Relaxed surfaces of TaLuSr2N4 (P2/c)

Miller indices refer to the conventional cell with roughly a = 6.2 Å, b = 6.8 Å, c = 5.8 Å, beta = 107.8°. A slab's termination, or an adsorbate's site, needn't be the most stable one. Unless it was free, the lattice is the bulk crystal's, which may come from another functional.

A (10-1) slab (6 Lu, 24 N, 12 Sr and 6 Ta atoms), relaxed in r2SCAN:
48
Lattice="6.7707 0 0 0 7.0626 0 0 0 28.0512" pbc="T T F"
Sr 2.513 4.386 7.713
Sr 5.898 4.476 7.688
N 0.537 2.2 7.874
N 4.226 2.358 7.97
N 4.306 6.449 8.006
Lu 2.329 0.789 8.084
Ta 5.636 1.02 8.206
N 0.84 6.17 8.307
N 5.706 0.911 10.138
N 2.279 0.647 10.296
Ta 0.922 6.069 10.308
Lu 4.218 6.26 10.326
Sr 0.715 2.73 10.388
Sr 4.113 2.882 10.412
N 2.353 4.728 10.401
N 5.966 4.791 10.57
N 0.739 6.134 12.608
N 4.342 6.166 12.722
Sr 2.539 1.031 12.756
Sr 5.964 1.163 12.775
N 4.395 3.207 12.891
Lu 2.43 4.612 12.875
Ta 5.752 4.797 12.865
N 0.906 2.972 13.14
N 5.865 4.727 14.912
Ta 1.019 2.902 15.186
Lu 4.34 3.087 15.176
N 2.375 4.492 15.16
N 2.428 1.533 15.329
Sr 0.806 6.536 15.276
Sr 4.231 6.669 15.295
N 6.031 1.565 15.443
N 0.805 2.908 17.481
Sr 2.657 4.817 17.639
Lu 2.553 1.439 17.725
Ta 5.848 1.63 17.743
N 4.418 2.971 17.65
Sr 6.056 4.969 17.663
N 4.491 7.052 17.756
N 1.065 6.788 17.913
N 5.931 1.529 19.744
Ta 1.135 6.679 19.845
N 2.464 1.25 20.046
Lu 4.442 6.91 19.967
N 2.545 5.341 20.081
N 6.233 5.499 20.178
Sr 4.258 3.313 20.338
Sr 0.873 3.223 20.363

A (121) slab (10 Lu, 40 N, 20 Sr and 10 Ta atoms), relaxed in r2SCAN:
80
Lattice="9.7075 0 0 -0.4631 9.7728 0 0 0 25.7883" pbc="T T F"
Sr 0.974 9.492 7.581
Sr 3.708 2.285 7.793
Sr 6.003 4.762 7.817
Sr 8.437 7.062 7.812
N 8.109 9.741 7.928
N 1.215 2.744 8.002
N 3.306 4.999 8.03
N 5.521 7.24 8.038
Lu 8.641 2.342 8.142
N 1.275 6.954 8.142
N 3.426 9.286 8.107
Lu 5.837 9.574 8.061
N 6.237 2.179 8.302
N 8.666 4.648 8.348
Ta 1.301 4.748 8.346
Ta 3.515 7.232 8.33
N 6.262 0.083 10.324
Ta 6.172 2.099 10.275
N 8.428 2.433 10.342
N 1.239 4.759 10.272
N 3.494 7.247 10.258
N 4.124 2.112 10.45
Ta 8.365 4.664 10.436
Sr 8.35 9.521 10.367
Sr 1.449 2.184 10.455
N 6.395 4.521 10.477
Sr 3.834 4.596 10.481
N 8.541 6.78 10.523
Lu 1.104 7.112 10.465
Sr 6.06 7.127 10.487
Lu 3.449 9.615 10.474
N 1.144 9.437 10.784
N 8.554 4.639 12.574
N 6.034 2.199 12.731
Sr 8.738 2.074 12.831
N 1.17 7.299 12.792
Ta 1.088 9.422 12.759
N 3.372 9.681 12.793
Sr 1.392 4.501 12.861
Lu 6.237 4.537 12.919
Sr 3.693 7.031 12.928
Lu 8.556 6.995 12.87
N 1.713 1.851 12.996
Ta 3.997 2.109 13.029
N 3.915 4.232 12.997
Sr 6.054 9.457 12.958
N 8.758 9.333 13.057
N 6.238 6.893 13.214
N 3.942 2.094 15.004
Lu 1.636 1.917 15.315
Lu 3.982 4.419 15.323
Sr 8.733 4.404 15.302
N 6.252 4.751 15.265
Sr 1.251 6.936 15.307
N 8.398 7.01 15.312
Sr 3.637 9.347 15.334
N 0.961 9.42 15.339
Sr 6.442 2.01 15.421
Ta 6.428 6.867 15.352
N 6.365 9.098 15.446
N 8.993 1.676 15.464
N 1.591 4.285 15.531
N 3.846 6.773 15.517
Ta 8.62 9.432 15.513
Ta 3.785 6.783 17.442
N 6.127 6.883 17.441
Ta 1.571 4.3 17.459
N 8.556 9.352 17.487
N 3.81 4.578 17.647
Lu 6.151 9.19 17.646
Lu 8.955 1.957 17.727
N 1.659 2.246 17.681
N 9.272 4.292 17.751
N 1.779 6.532 17.758
N 3.87 8.788 17.787
N 6.684 1.79 17.86
Sr 6.356 4.469 17.976
Sr 8.79 6.769 17.971
Sr 1.377 9.246 17.996
Sr 4.112 2.039 18.207
